Relaxed structures from a DFT study of randomly placed O atoms on N sites in TaN (Fm-3m); 2.9 per 100 lattice sites, or 6% of the N sites

They can include metastable forms, forms that only their symmetry keeps from distorting, and reference structures, such as a clean host or a free molecule. Many lattices were held, and may come from another functional. Learned potentials proposed many of the starting structures, and made any amorphous part.

A periodic cell (98 N, 6 O and 104 Ta atoms), relaxed in PBEsol with the lattice free:
208
Lattice="10.7716 6.7516 -0.0318 -6.4845 9.0667 -6.4426 -4.3806 6.8148 10.8176" pbc="T T T"
N -4.328 6.553 -4.278
Ta -4.306 8.913 -4.338
Ta -0.026 8.927 -4.347
N -6.436 9.235 -4.317
N -2.167 9.26 -4.345
N -4.332 11.142 -4.266
N -0.001 11.174 -4.33
Ta 2.189 11.225 -4.289
Ta -2.17 11.488 -4.273
N 2.152 13.438 -4.314
Ta 4.31 13.691 -4.288
Ta 2.196 15.673 -4.335
Ta -0.034 13.452 -4.239
Ta 6.473 9.062 -2.256
Ta 4.275 11.2 -2.269
Ta -2.163 4.22 -2.177
N -0.045 4.699 -2.157
Ta -2.152 9.006 -2.153
N -0.019 9.246 -2.195
O -4.288 9.488 -2.179
Ta -0.032 11.459 -2.159
Ta -2.2 13.484 -2.152
Ta 4.361 15.59 -2.209
O -2.212 6.296 -2.137
N 2.012 6.615 -2.125
Ta -4.353 6.773 -2.13
Ta -0.114 6.945 -2.093
Ta 2.137 8.889 -2.143
N 4.306 9.048 -2.119
N -6.486 11.012 -2.128
N 2.116 11.117 -2.118
N -2.188 11.196 -2.131
N 6.443 11.322 -2.141
Ta -4.344 11.555 -2.118
Ta 2.044 13.393 -2.122
N 4.252 13.362 -2.119
N -4.355 13.816 -2.131
N -0.076 13.786 -2.081
N 2.168 15.618 -2.136
Ta -0.041 16.003 -2.095
Ta 2.056 17.846 -2.039
N -2.113 4.699 -0.057
N 8.605 6.892 -0.057
Ta -4.302 8.826 -0.079
N 6.398 8.993 -0.064
N -0.014 2.067 0.013
Ta 2.125 2.416 0.029
Ta 0.018 4.369 -0.002
Ta 4.309 4.404 -0.05
N 2.156 4.699 -0.008
N 6.463 4.665 0.03
N -4.324 6.566 0.031
N 4.278 6.625 -0.02
Ta 2.12 6.931 0.022
Ta -0.058 8.911 -0.047
Ta 8.599 9.093 0.031
N -2.19 9.246 0.008
N 2.084 9.207 0.023
N -4.362 11.056 -0.008
N -0.052 11.099 0
Ta 6.527 11.144 0.042
N 4.31 11.16 -0.033
Ta 2.13 11.423 0.021
Ta -2.237 11.455 0.027
Ta -0.045 13.316 0.042
Ta -4.374 13.447 0.031
N -6.553 13.655 0.02
N -2.193 13.757 0.009
N 2.096 13.759 0.022
O -0.024 15.419 0.039
N -4.343 15.642 0.024
N 4.294 15.731 -0.012
Ta -2.21 16.005 0.022
Ta 2.162 15.951 0.036
Ta -0.048 18.066 0.03
N 2.091 18.439 0.02
N -0.029 6.605 0.075
Ta 6.437 6.85 0.079
Ta -2.176 6.923 0.08
Ta 4.224 8.89 0.065
Ta -6.537 11.277 0.056
Ta 4.263 13.448 0.091
Ta -2.154 4.33 2.037
Ta 2.12 4.396 2.148
N 4.284 4.708 2.121
Ta 4.312 6.914 2.147
N -4.383 9.002 2.117
N -0.034 9.203 2.13
Ta 2.113 13.404 2.132
N -2.163 15.6 2.141
N -6.509 16.143 2.117
Ta 2.082 17.99 2.129
Ta -0.028 2.361 2.179
N -0.029 4.668 2.183
N -2.199 6.53 2.217
N 2.126 6.616 2.167
N 6.485 6.624 2.24
Ta -4.399 6.706 2.208
Ta -0.054 6.929 2.228
N 8.602 8.828 2.215
Ta -2.206 8.9 2.152
Ta 2.133 8.901 2.193
Ta 6.427 8.919 2.153
N 4.277 9.264 2.188
N -2.181 11.091 2.154
N 2.145 11.108 2.157
N 6.464 11.171 2.217
Ta -4.372 11.323 2.166
Ta -0.019 11.421 2.163
Ta 4.303 11.457 2.159
N -6.549 11.639 2.212
Ta -2.208 13.403 2.158
N -4.384 13.619 2.209
Ta -6.568 13.818 2.225
N -0.039 13.761 2.18
N 4.227 13.861 2.205
N 2.092 15.627 2.184
Ta -4.324 15.894 2.194
Ta -0.04 16.001 2.169
Ta 4.231 16.04 2.162
Ta -2.217 17.936 2.167
N -0.074 18.321 2.187
Ta -0.092 20.529 2.189
N -8.714 13.461 2.251
Ta 0.055 4.178 4.316
O -2.162 4.269 4.321
O -0.095 6.228 4.305
N 4.264 6.633 4.312
Ta 2.098 6.931 4.32
N -4.303 7.082 4.348
Ta -2.094 7.069 4.32
Ta 4.269 8.911 4.325
Ta -0.035 9.034 4.324
N -2.223 9.225 4.307
Ta -4.403 9.287 4.341
N 2.122 9.297 4.322
N 6.423 9.278 4.306
N 4.285 11.145 4.328
N -0.036 11.19 4.3
Ta -6.486 11.252 4.342
Ta 2.122 11.439 4.31
Ta -2.195 11.466 4.286
Ta 6.381 11.509 4.34
Ta -0.156 13.466 4.329
Ta 4.328 13.466 4.307
N -2.265 13.729 4.327
O 2.083 13.876 4.315
N -0.045 15.683 4.314
N 4.216 15.698 4.32
Ta -6.521 15.779 4.281
Ta -2.215 15.975 4.268
Ta 2.089 16.076 4.294
Ta -0.105 17.982 4.316
Ta -4.491 18.326 4.33
N -2.286 18.25 4.34
N 2.087 18.279 4.314
Ta -2.23 20.505 4.331
Ta -0.098 22.482 4.316
N -4.36 11.61 4.35
N -6.566 13.487 4.423
Ta -8.705 13.765 4.408
Ta -4.44 13.824 4.385
N -8.703 16.043 4.355
N -4.387 16.12 4.355
N -6.615 17.979 4.41
N -0.076 20.2 4.353
Ta -0.02 6.958 6.386
Ta 2.086 8.899 6.443
Ta 0.025 11.505 6.43
N 4.249 13.754 6.448
N 2.084 15.6 6.408
N -0.043 18.31 6.423
Ta -4.356 6.705 6.481
N -2.209 7.07 6.501
N -4.423 8.926 6.498
Ta -2.293 9.242 6.506
N -0.074 9.241 6.517
N 4.255 9.246 6.467
N 2.141 11.1 6.473
Ta -4.381 11.233 6.486
N 6.416 11.155 6.474
N -6.547 11.525 6.515
N -2.183 11.462 6.483
Ta 4.266 11.458 6.49
Ta 2.098 13.408 6.519
Ta -2.244 13.636 6.536
N -0.05 13.779 6.467
N -2.228 15.844 6.472
Ta -0.048 16.002 6.487
Ta 4.216 15.957 6.494
Ta 2.082 17.933 6.479
Ta -2.217 4.784 6.597
N -4.431 13.462 6.552
Ta -6.59 13.779 6.596
Ta -2.167 6.703 8.634
N -4.356 6.991 8.64
N 2.096 9.085 8.604
N 4.267 11.076 8.629
Ta -2.264 11.213 8.648
Ta 2.111 11.348 8.638
N -0.092 11.503 8.606
Ta 4.241 13.402 8.6
Ta -0.199 13.692 8.632
N -2.224 8.935 8.669
Ta -4.383 9.198 8.675
Ta -0.077 9.266 8.714
N 2.027 13.619 8.671
N 4.241 15.57 8.663

A periodic cell (98 N, 6 O and 104 Ta atoms), relaxed in PBEsol with the lattice free:
208
Lattice="-10.8219 0.0109 -6.7934 -4.3222 8.6353 9.0331 4.3165 8.6519 -9.0515" pbc="T T T"
N -6.609 8.678 -13.665
Ta -4.543 8.6 -13.494
N -0.026 8.64 -11.578
N -6.425 10.726 -11.471
Ta -8.618 6.468 -11.399
Ta -6.463 8.536 -11.361
N -4.223 8.709 -11.416
Ta -8.653 10.866 -11.266
Ta -4.271 10.872 -11.193
N -8.653 4.305 -11.091
N -6.488 6.329 -11.118
Ta -4.33 6.528 -11.14
Ta -2.091 8.628 -11.063
N -8.64 8.654 -11.126
N -8.713 13.045 -11.131
Ta -6.442 10.883 -9.382
Ta -4.33 8.628 -9.186
Ta 0.041 8.677 -9.192
Ta -2.158 10.858 -9.194
N -6.524 12.994 -9.205
N -8.627 6.49 -9.114
Ta -2.19 6.485 -9.134
Ta -6.459 6.685 -9.039
N -6.546 8.767 -9.01
N -8.617 10.892 -8.995
Ta -8.849 4.327 -8.923
O -6.5 4.322 -8.889
N -4.341 6.453 -8.866
Ta -8.783 8.707 -8.93
N -2.161 8.668 -8.918
N 2.185 8.655 -8.865
N -4.321 10.806 -8.936
Ta -8.714 13.102 -8.901
O 2.084 10.814 -7.269
O -6.47 10.872 -7.298
N -4.364 12.969 -7.075
N -4.305 8.696 -6.991
N -0.022 8.666 -7
N -2.197 10.835 -6.968
N -8.532 4.241 -6.851
N -4.3 4.344 -6.939
N -6.559 6.515 -6.902
N -2.21 6.502 -6.927
N 2.142 6.53 -6.888
Ta -6.54 13.021 -6.882
Ta -8.693 2.091 -6.833
N -6.517 2.23 -6.834
Ta -8.742 6.397 -6.829
N -8.626 8.566 -6.793
N -8.73 12.898 -6.765
N -6.433 15.215 -6.778
Ta -6.448 8.686 -6.678
Ta -2.154 8.669 -6.656
Ta -2.199 12.999 -6.671
Ta -8.61 15.094 -6.66
Ta -2.155 4.333 -6.619
Ta -6.407 4.365 -6.551
N -10.893 6.507 -6.638
Ta -4.376 6.527 -6.644
Ta -0.045 6.516 -6.629
Ta 2.09 8.685 -6.59
N -10.747 10.829 -6.605
Ta -8.578 10.76 -6.615
Ta -4.346 10.848 -6.63
Ta -0.055 10.812 -6.624
N -10.805 15.132 -6.558
Ta -6.473 2.303 -4.662
Ta -8.622 4.314 -4.692
Ta -4.312 4.319 -4.653
N -10.803 4.365 -4.705
Ta -6.463 6.512 -4.678
Ta -2.089 6.483 -4.665
N -10.802 8.659 -4.738
Ta -8.622 8.71 -4.65
Ta -4.328 8.667 -4.689
Ta 0.001 8.657 -4.668
Ta -2.135 10.815 -4.664
Ta -0.006 12.94 -4.695
N -10.74 12.971 -4.68
Ta -4.323 12.97 -4.699
Ta -6.461 14.919 -4.675
Ta -0.019 4.347 -4.645
Ta -6.464 10.792 -4.593
Ta -8.54 12.966 -4.634
N -8.697 2.118 -4.516
Ta -10.937 2.222 -4.464
N -8.68 6.499 -4.518
N -4.317 2.151 -4.375
N -2.174 4.321 -4.353
Ta -10.9 6.526 -4.436
N -4.283 6.497 -4.381
N -2.173 8.65 -4.384
N -6.473 8.657 -4.358
Ta -10.869 10.803 -4.401
N -8.665 10.839 -4.352
N -2.184 12.977 -4.352
Ta -10.831 15.115 -4.368
N -8.61 15.115 -4.375
N -4.331 15.145 -4.398
N -6.469 4.397 -4.336
N 0.06 6.504 -4.333
N -4.293 10.818 -4.349
N 0.005 10.807 -4.298
O -6.441 12.89 -4.003
N -6.47 2.106 -2.467
N -2.165 2.162 -2.498
N -8.717 4.341 -2.516
N -6.481 6.481 -2.475
Ta -10.86 8.645 -2.458
N -4.369 8.67 -2.459
N -0.088 8.662 -2.472
Ta -10.856 12.902 -2.51
N -2.149 15.123 -2.461
Ta -10.894 4.294 -2.443
N -4.391 4.325 -2.437
N -0.109 4.354 -2.427
N -2.164 6.506 -2.447
N -8.676 8.634 -2.424
N -6.485 10.808 -2.421
N -2.185 10.824 -2.439
N -8.646 12.983 -2.373
N -4.34 12.985 -2.448
N -0.033 12.96 -2.43
N -6.484 15.136 -2.435
Ta -4.335 2.147 -2.165
N -10.837 6.467 -2.156
Ta -8.624 6.47 -2.175
Ta -4.337 6.505 -2.15
Ta -0.006 2.183 -2.131
Ta -6.552 4.308 -2.15
Ta -2.239 4.338 -2.143
Ta -0.004 6.529 -2.114
N -13.006 8.631 -2.068
Ta -6.513 8.643 -2.128
Ta -2.234 8.676 -2.129
N -10.786 10.805 -2.112
Ta -8.619 10.805 -2.098
Ta -4.354 10.832 -2.106
Ta -0.024 10.802 -2.107
Ta -2.201 12.98 -2.115
Ta -4.315 15.134 -2.109
Ta -0.018 15.117 -2.101
Ta -6.472 12.97 -1.962
O -13.038 6.543 -0.519
Ta -2.215 2.133 -0.29
Ta -8.633 4.328 -0.217
Ta -4.299 4.311 -0.171
Ta -6.517 6.5 -0.188
Ta -2.199 6.465 -0.178
N -10.842 8.556 -0.241
Ta -4.287 8.625 -0.153
Ta -8.635 8.656 -0.152
Ta 0.013 8.655 -0.173
Ta -0.047 12.979 -0.172
Ta 0.054 4.329 -0.121
N -12.977 10.798 -0.129
Ta -6.51 10.788 -0.112
Ta -2.12 10.816 -0.127
Ta -8.52 12.951 -0.121
Ta -4.259 12.965 -0.109
Ta -2.155 15.137 -0.126
N -0.062 2.149 0.118
N -6.479 4.348 0.149
N -2.125 4.291 0.13
Ta -10.94 6.465 0.114
N -8.741 6.483 0.091
N -4.364 6.468 0.135
Ta -13.016 8.63 0.148
Ta -10.846 10.627 0.079
N -4.314 10.796 0.148
N -4.33 2.171 0.184
N -6.462 8.645 0.155
N -2.14 8.647 0.151
N -8.687 10.828 0.164
N -2.149 12.98 0.23
N -4.33 15.142 0.167
N -6.419 12.961 0.25
N -6.503 6.494 2.013
N -2.232 6.458 2.005
Ta -10.852 8.687 1.995
N -4.345 4.317 2.077
N -8.684 8.608 2.07
N -4.336 8.658 2.087
N -6.512 10.805 2.071
N -2.206 10.807 2.089
N -4.301 12.992 2.106
Ta -2.177 4.315 2.356
Ta -8.607 6.442 2.386
Ta -4.391 6.484 2.357
Ta -6.516 8.646 2.365
Ta -2.156 8.644 2.352
Ta -8.664 10.781 2.389
Ta -4.369 10.834 2.394
Ta -2.148 12.967 2.43
N -12.949 8.587 2.476
Ta -2.175 6.502 4.219
O -10.814 8.603 4.303
Ta -8.512 8.645 4.314
Ta -4.309 8.626 4.349
Ta -6.467 6.476 4.357
Ta -6.441 10.792 4.358
Ta -2.112 10.76 4.382
N -4.316 6.463 4.676
N -6.43 8.633 4.694
N -4.271 10.804 4.66
N -4.351 8.644 6.627
Ta -6.538 8.621 6.884
Ta -4.296 8.611 8.888

A periodic cell (98 N, 6 O and 104 Ta atoms), relaxed in PBEsol with the lattice free:
208
Lattice="-0.0023 -8.6409 9.0289 -4.3272 8.6369 9.0272 -12.982 -2.1612 -2.2559" pbc="T T T"
N -12.966 -2.161 -0.177
N -8.671 -2.164 -0.182
Ta -13 -4.331 0.115
Ta -10.822 -2.126 0.137
Ta -6.521 -2.102 0.132
Ta -13.004 0.001 0.132
Ta -8.715 -0.013 0.145
Ta -4.41 -0.04 0.129
N -2.203 0.075 0.136
Ta -4.373 -2.27 2.031
Ta -10.757 -4.32 2.093
Ta -13.009 -2.183 2.123
Ta -8.663 -2.177 2.114
Ta -10.758 0.009 2.105
Ta -6.433 0.017 2.13
N -2.22 -2.185 2.254
N -4.269 -0.154 2.316
N -12.89 -4.35 2.423
N -8.63 -4.329 2.425
N -10.839 -2.157 2.405
N -6.499 -2.162 2.41
N -12.967 -0.016 2.397
N -8.602 -0.01 2.406
Ta -2.128 0.051 2.395
N -15.116 2.126 2.429
N -10.837 2.151 2.445
N -6.526 2.187 2.449
O -13.013 -6.492 4.086
N -10.852 -4.33 4.326
N -6.541 -4.31 4.269
N -8.693 -2.139 4.342
O -4.304 -2.114 4.331
N -10.797 -0.015 4.343
N -6.505 -0.02 4.325
N -13.024 2.174 4.333
N -8.672 -6.488 4.363
N -13.037 -2.171 4.351
Ta -1.986 -2.121 4.362
Ta -4.362 0.215 4.409
Ta -2.13 2.134 4.364
N -8.717 2.201 4.354
N -6.437 4.308 4.515
Ta -6.476 -6.472 4.625
Ta -8.719 -4.316 4.632
N -2.196 -4.239 4.614
Ta -6.573 -2.156 4.62
Ta -12.961 0.018 4.645
Ta -8.644 0.045 4.647
Ta -10.843 -6.478 4.659
Ta -4.387 -4.428 4.674
Ta -12.986 -4.32 4.654
Ta -10.879 -2.173 4.651
N -2.214 -0.014 4.661
Ta -15.165 2.124 4.664
Ta -10.892 2.148 4.669
Ta -6.583 2.133 4.678
Ta -13.013 4.326 4.65
Ta -8.658 4.359 4.691
O -4.34 2.309 4.95
Ta -6.501 -4.315 6.469
Ta -10.786 -8.596 6.613
Ta -8.621 -6.497 6.63
N -2.153 -6.491 6.553
Ta -10.769 -4.323 6.62
Ta -8.621 -2.169 6.632
N -2.154 -2.183 6.565
Ta -12.944 -2.138 6.623
Ta -6.501 -0.065 6.581
Ta -10.808 -0.042 6.618
N -4.354 0.054 6.627
N -2.146 2.124 6.595
Ta -12.917 2.168 6.62
Ta -8.617 2.162 6.64
Ta -15.134 4.333 6.62
N -4.319 4.354 6.622
Ta -12.996 -6.487 6.716
Ta -4.319 -6.489 6.666
Ta -15.144 -0.026 6.651
Ta -10.808 4.288 6.652
Ta -6.484 4.262 6.779
N -12.931 -8.667 6.94
N -8.645 -8.658 6.936
N -10.797 -6.46 6.949
Ta -0.028 -6.512 6.911
N -12.929 -4.302 6.947
N -8.629 -4.335 6.937
Ta -2.213 -4.326 6.881
N -15.096 -2.188 6.929
N -10.786 -2.181 6.936
N -6.46 -2.196 6.893
Ta -4.291 -2.136 6.905
N -12.972 0.016 6.929
N -8.655 0 6.932
Ta -2.222 -0.04 6.901
N -10.771 2.121 6.938
N -6.442 2.094 6.91
N -15.082 2.153 6.916
N -12.979 4.315 6.936
N -15.145 6.507 6.903
N -10.821 6.484 6.924
Ta -4.343 6.514 6.915
N -6.479 -6.44 6.954
N -4.372 -4.325 6.969
Ta -4.275 2.216 7.048
N -8.658 4.311 6.993
N -6.533 6.454 7.045
O -6.549 -4.3 8.53
N -10.856 -8.614 8.846
Ta -2.086 -2.176 8.85
N -6.474 -0.05 8.835
N -15.174 4.344 8.841
N -6.562 -8.547 8.886
N -12.972 -6.471 8.851
N -8.658 -6.483 8.878
N -4.297 -6.498 8.932
Ta -2.089 -6.394 8.855
N -10.782 -4.323 8.868
N -8.684 -2.151 8.857
N -13.014 -2.147 8.861
N -15.129 -0.018 8.856
N -10.819 -0.019 8.876
Ta -4.276 0.028 8.898
N -12.986 2.167 8.852
N -8.704 2.175 8.867
N -10.849 4.337 8.865
Ta -4.265 4.32 8.891
N -8.686 6.459 8.868
N -6.467 4.312 9.041
Ta -6.503 -2.195 9.068
N -4.274 -2.169 9.051
Ta -6.556 2.113 9.119
Ta -15.143 2.17 9.133
Ta -6.511 6.539 9.119
Ta -10.831 -6.464 9.179
Ta -6.503 -6.386 9.189
Ta -12.976 -4.31 9.17
Ta -8.632 -4.319 9.199
Ta -4.478 -4.324 9.194
N -2.262 -4.291 9.184
Ta -15.174 -2.207 9.165
Ta -10.875 -2.181 9.171
Ta -12.99 0.01 9.174
Ta -8.653 0.027 9.165
Ta -10.844 2.149 9.17
N -4.348 2.166 9.247
Ta -13.028 4.32 9.173
Ta -8.68 4.317 9.184
N -4.326 6.466 9.172
Ta -12.978 -6.478 11.15
N -2.173 -6.448 11.066
Ta -8.602 -2.181 11.122
N -2.181 -2.18 11.072
Ta -12.884 -2.121 11.136
Ta -6.509 -0.185 11.051
Ta -15.134 -0.012 11.136
N -4.353 -0.004 11.119
Ta -12.95 2.157 11.139
Ta -10.816 4.281 11.127
N -4.322 4.317 11.053
Ta -4.361 -6.592 11.158
Ta -8.688 -6.483 11.164
Ta -15.177 -4.338 11.16
Ta -10.804 -4.347 11.164
Ta -10.819 -0.048 11.155
Ta -8.607 2.154 11.165
N -4.276 -4.415 11.317
Ta -6.476 -4.317 11.315
Ta -4.366 -2.183 11.295
N -6.438 1.976 11.262
Ta -6.511 4.23 11.284
N -12.993 -4.304 11.434
N -15.05 -2.175 11.439
N -10.73 -2.197 11.449
N -10.781 2.117 11.439
N -15.153 2.152 11.421
Ta -4.291 2.166 11.419
N -8.641 -4.323 11.51
Ta -2.127 -4.31 11.462
N -12.979 0.019 11.459
N -8.643 -0.021 11.471
N -8.685 4.289 11.515
O -6.54 -2.183 11.869
O -6.454 0.005 13.314
Ta -4.322 4.308 13.272
N -15.172 -4.332 13.361
N -10.827 -4.326 13.395
Ta -4.257 -4.158 13.437
N -12.981 -2.169 13.365
N -8.678 -2.155 13.382
N -15.198 0.012 13.352
N -10.863 -0.003 13.401
Ta -4.175 0.037 13.355
N -8.613 2.093 13.397
Ta -6.452 2.299 13.382
N -4.424 -2.068 13.634
Ta -15.143 -2.157 13.661
Ta -10.829 -2.161 13.691
Ta -13.058 -0.022 13.691
Ta -8.745 -0.036 13.727
N -4.316 2.17 13.706
Ta -6.584 -2.214 13.932
Ta -12.963 -2.184 15.643
N -4.331 0.018 15.584
Ta -8.675 -2.181 15.694
Ta -10.819 0.036 15.688
N -8.658 -0.01 15.987
Ta -6.468 0.031 16.02
Ta -4.333 -0.024 17.915
